Relaxed structures: P6/mmm TaB2(10-11) on P-4m2 AlInAs2(100) [zincblende (110)]

4 cells of TaB2(10-11) on 2 of AlInAs2(100), with [1-210] along [001]; the film is strained by −2.6% and −4.3% in the plane and +1.5% along its normal. The learned potential PET-MAD placed the film on the substrate, for up to three pairs of terminations. DFT then relaxed up to 6 Å on each side of the interface, with the rest of the substrate held and the rest of the film rigid, and the same atoms of each slab alone.

The interface (12 Al, 24 As, 48 B, 12 In and 24 Ta atoms), relaxed in r2SCAN+rVV10:
120
Lattice="0 5.8982 0 -8.2796 0 0 0 0 50.4" pbc="T T F"
As -6.212 4.077 7.122
As -2.072 4.077 7.122
In -4.142 5.458 7.777
In -0.002 5.458 7.777
Al -6.208 2.947 9.304
Al -2.068 2.947 9.304
As -8.278 1.599 9.368
As -4.139 1.599 9.368
As -6.206 4.267 11.425
As -2.066 4.267 11.425
In -8.275 5.884 11.464
In -4.136 5.884 11.464
As -4.14 1.601 13.509
As 0 1.601 13.509
Al -6.21 2.949 13.509
Al -2.07 2.949 13.509
In -4.14 0 15.579
In 0 0 15.579
As -6.21 4.297 15.579
As -2.07 4.297 15.579
As -4.14 1.601 17.649
As 0 1.601 17.649
Al -6.21 2.949 17.649
Al -2.07 2.949 17.649
In -4.14 0 19.719
In 0 0 19.719
As -6.21 4.297 19.719
As -2.07 4.297 19.719
As -4.14 1.601 21.789
As 0 1.601 21.789
Al -6.21 2.949 21.789
Al -2.07 2.949 21.789
In -4.14 0 23.859
In 0 0 23.859
As -6.21 4.297 23.859
As -2.07 4.297 23.859
As -4.153 1.651 25.884
Al -2.041 2.917 25.905
As -8.259 1.559 25.962
Al -6.231 2.981 25.961
In -4.11 0.005 27.872
As -2.118 4.27 27.95
In -0.026 5.794 28.023
As -6.155 4.3 28.078
As -0.066 1.656 29.902
Al -6.176 2.696 29.985
As -4.015 1.426 30.118
Al -2.052 3.089 30.11
B -2.075 4.34 32.002
B -6.258 2.915 32.178
B -6.269 5.875 32.188
B -2.101 1.433 32.29
Ta -3.883 2.89 32.547
B -5.655 4.404 32.524
B -1.519 5.83 32.477
Ta -3.896 5.895 32.516
Ta -8.041 1.404 32.558
Ta -8.014 4.387 32.605
B -1.506 2.9 32.724
B -5.69 1.435 32.756
B -4.562 1.427 34.244
B -4.557 4.38 34.233
B -0.42 2.902 34.264
B -0.428 5.846 34.258
Ta -2.206 1.423 34.65
Ta -6.337 2.904 34.605
Ta -2.215 4.368 34.554
Ta -6.336 5.855 34.63
B -4.005 2.906 34.946
B -8.136 4.378 34.946
B -3.996 5.847 34.939
B -8.15 1.423 34.966
B -2.869 2.906 36.34
B -2.872 5.844 36.349
B -7.012 1.433 36.351
B -7.014 4.374 36.354
Ta -4.669 1.423 36.708
Ta -0.538 2.908 36.727
Ta -4.681 4.376 36.735
Ta -0.539 5.842 36.731
B -2.333 1.426 37.08
B -6.473 2.901 37.08
B -2.333 4.375 37.08
B -6.473 5.85 37.08
B -1.242 1.426 38.48
B -5.382 2.901 38.48
B -1.242 4.375 38.48
B -5.382 5.85 38.48
Ta -7.183 1.426 38.836
Ta -3.043 2.9 38.836
Ta -7.183 4.375 38.836
Ta -3.043 5.849 38.836
B -4.844 1.427 39.186
B -0.704 2.901 39.186
B -4.844 4.376 39.186
B -0.704 5.85 39.186
B -3.723 1.427 40.581
B -7.862 2.901 40.581
B -3.723 4.376 40.581
B -7.862 5.85 40.581
Ta -1.381 1.426 40.933
Ta -5.52 2.9 40.933
Ta -1.381 4.375 40.933
Ta -5.52 5.849 40.933
B -7.291 1.427 41.266
B -3.152 2.902 41.266
B -7.291 4.376 41.266
B -3.152 5.851 41.266
Ta -3.859 1.427 42.926
Ta -7.999 2.902 42.926
Ta -3.859 4.376 42.926
Ta -7.999 5.851 42.926
B -6.22 1.427 42.988
B -2.08 2.902 42.988
B -6.22 4.376 42.988
B -2.08 5.851 42.988
B -1.449 1.428 43.367
B -5.589 2.902 43.367
B -1.449 4.377 43.367
B -5.589 5.851 43.367

The strained slab of P6/mmm TaB2(10-11) alone (48 B and 24 Ta atoms), relaxed in r2SCAN+rVV10:
72
Lattice="0 5.8982 0 -8.2796 0 0 0 0 25.6" pbc="T T F"
B -2.203 1.422 7.179
B -6.343 2.896 7.179
B -2.203 4.372 7.179
B -6.343 5.846 7.179
B -5.702 1.422 7.377
B -1.562 2.897 7.367
B -5.702 4.371 7.367
B -1.563 5.846 7.379
Ta -8.08 1.423 7.62
Ta -3.94 2.898 7.62
Ta -8.08 4.37 7.62
Ta -3.941 5.845 7.62
B -4.598 1.422 9.306
B -0.458 2.897 9.307
B -4.598 4.371 9.307
B -0.459 5.846 9.306
Ta -2.221 1.423 9.635
Ta -6.361 2.897 9.635
Ta -2.221 4.371 9.635
Ta -6.361 5.845 9.635
B -8.158 1.422 9.975
B -4.019 2.897 9.975
B -8.159 4.371 9.975
B -4.018 5.846 9.975
B -7.023 1.422 11.365
B -2.883 2.897 11.365
B -7.023 4.371 11.365
B -2.883 5.846 11.365
Ta -4.682 1.422 11.753
Ta -0.543 2.897 11.752
Ta -4.683 4.371 11.752
Ta -0.542 5.846 11.753
B -2.345 1.422 12.103
B -6.485 2.897 12.103
B -2.345 4.371 12.103
B -6.485 5.846 12.103
B -1.254 1.422 13.504
B -5.394 2.897 13.504
B -1.254 4.371 13.504
B -5.394 5.846 13.504
Ta -7.195 1.422 13.859
Ta -3.055 2.896 13.859
Ta -7.195 4.371 13.859
Ta -3.055 5.845 13.859
B -4.856 1.423 14.209
B -0.716 2.897 14.209
B -4.856 4.372 14.209
B -0.716 5.846 14.209
B -3.735 1.422 15.604
B -7.875 2.897 15.604
B -3.735 4.372 15.604
B -7.875 5.846 15.604
Ta -1.393 1.421 15.956
Ta -5.532 2.896 15.956
Ta -1.393 4.371 15.956
Ta -5.532 5.845 15.956
B -7.303 1.423 16.289
B -3.164 2.898 16.289
B -7.303 4.372 16.289
B -3.164 5.847 16.289
Ta -3.872 1.423 17.949
Ta -8.011 2.897 17.949
Ta -3.872 4.372 17.949
Ta -8.011 5.846 17.949
B -6.232 1.423 18.011
B -2.092 2.898 18.011
B -6.232 4.372 18.011
B -2.092 5.847 18.011
B -1.461 1.424 18.39
B -5.601 2.898 18.39
B -1.461 4.373 18.39
B -5.601 5.847 18.39

The interface (12 Al, 24 As, 48 B, 12 In and 24 Ta atoms), relaxed in r2SCAN+rVV10:
120
Lattice="0 5.8982 0 -8.2796 0 0 0 0 50.4" pbc="T T F"
As -4.144 1.471 7.002
As -0.004 1.471 7.002
Al -6.213 2.555 7.745
Al -2.074 2.555 7.745
In -8.278 0.035 9.233
In -4.138 0.035 9.233
As -6.209 4.321 9.412
As -2.07 4.321 9.412
As -4.14 1.577 11.399
As 0 1.577 11.399
Al -6.21 2.933 11.454
Al -2.07 2.933 11.454
In -4.14 0 13.497
In 0 0 13.497
As -6.21 4.297 13.497
As -2.07 4.297 13.497
As -4.14 1.601 15.567
As 0 1.601 15.567
Al -6.21 2.949 15.567
Al -2.07 2.949 15.567
In -4.14 0 17.637
In 0 0 17.637
As -6.21 4.297 17.637
As -2.07 4.297 17.637
As -4.14 1.601 19.707
As 0 1.601 19.707
Al -6.21 2.949 19.707
Al -2.07 2.949 19.707
In -4.14 0 21.777
In 0 0 21.777
As -6.21 4.297 21.777
As -2.07 4.297 21.777
As -4.14 1.601 23.847
As 0 1.601 23.847
Al -6.21 2.949 23.847
Al -2.07 2.949 23.847
As -6.241 4.329 25.892
As -2.035 4.287 25.925
In -4.129 5.85 25.886
In -0.009 0.061 25.957
As -4.167 1.617 27.894
Al -2.088 2.918 27.994
Al -6.176 2.995 27.951
As -8.237 1.632 28.079
In -8.237 5.579 29.839
In -4.104 0.165 30.032
As -2.176 4.273 29.99
As -6.029 4.12 30.164
B -7.815 1.191 32.137
B -4.206 1.155 32.22
B -0.137 2.675 32.332
B -0.136 5.605 32.35
B -4.263 4.13 32.467
B -3.663 2.639 32.733
Ta -6.051 2.671 32.666
Ta -1.901 4.112 32.705
Ta -6.045 5.614 32.711
Ta -1.843 1.184 32.752
B -7.824 4.132 32.872
B -3.653 5.598 32.898
B -6.678 1.18 34.436
B -2.558 2.649 34.407
B -6.694 4.126 34.395
B -2.547 5.598 34.414
Ta -4.34 1.173 34.724
Ta -0.182 2.654 34.782
Ta -4.336 4.12 34.814
Ta -0.181 5.601 34.785
B -1.972 1.178 35.093
B -6.124 2.65 35.101
B -2.005 4.122 35.12
B -6.13 5.602 35.111
B -0.859 1.177 36.511
B -4.994 2.648 36.515
B -0.85 4.129 36.495
B -4.99 5.603 36.507
Ta -6.798 1.179 36.896
Ta -2.659 2.644 36.882
Ta -6.783 4.123 36.873
Ta -2.66 5.604 36.88
B -4.454 1.177 37.238
B -0.314 2.651 37.238
B -4.454 4.126 37.238
B -0.314 5.6 37.238
B -3.363 1.176 38.639
B -7.503 2.651 38.639
B -3.363 4.125 38.639
B -7.503 5.6 38.639
Ta -1.024 1.176 38.994
Ta -5.164 2.651 38.994
Ta -1.024 4.125 38.994
Ta -5.164 5.6 38.994
B -6.965 1.177 39.344
B -2.825 2.651 39.344
B -6.965 4.126 39.344
B -2.825 5.601 39.344
B -5.844 1.177 40.739
B -1.704 2.651 40.739
B -5.844 4.126 40.739
B -1.704 5.6 40.739
Ta -3.502 1.176 41.092
Ta -7.641 2.65 41.092
Ta -3.502 4.125 41.092
Ta -7.641 5.6 41.092
B -1.133 1.177 41.424
B -5.273 2.652 41.424
B -1.133 4.127 41.424
B -5.273 5.601 41.424
Ta -5.981 1.177 43.084
B -0.061 1.178 43.146
B -4.201 2.652 43.146
Ta -1.841 2.652 43.084
Ta -5.981 4.126 43.084
B -0.061 4.127 43.146
B -4.201 5.601 43.146
Ta -1.841 5.601 43.084
B -3.57 1.178 43.526
B -7.71 2.653 43.526
B -3.57 4.127 43.526
B -7.71 5.602 43.526
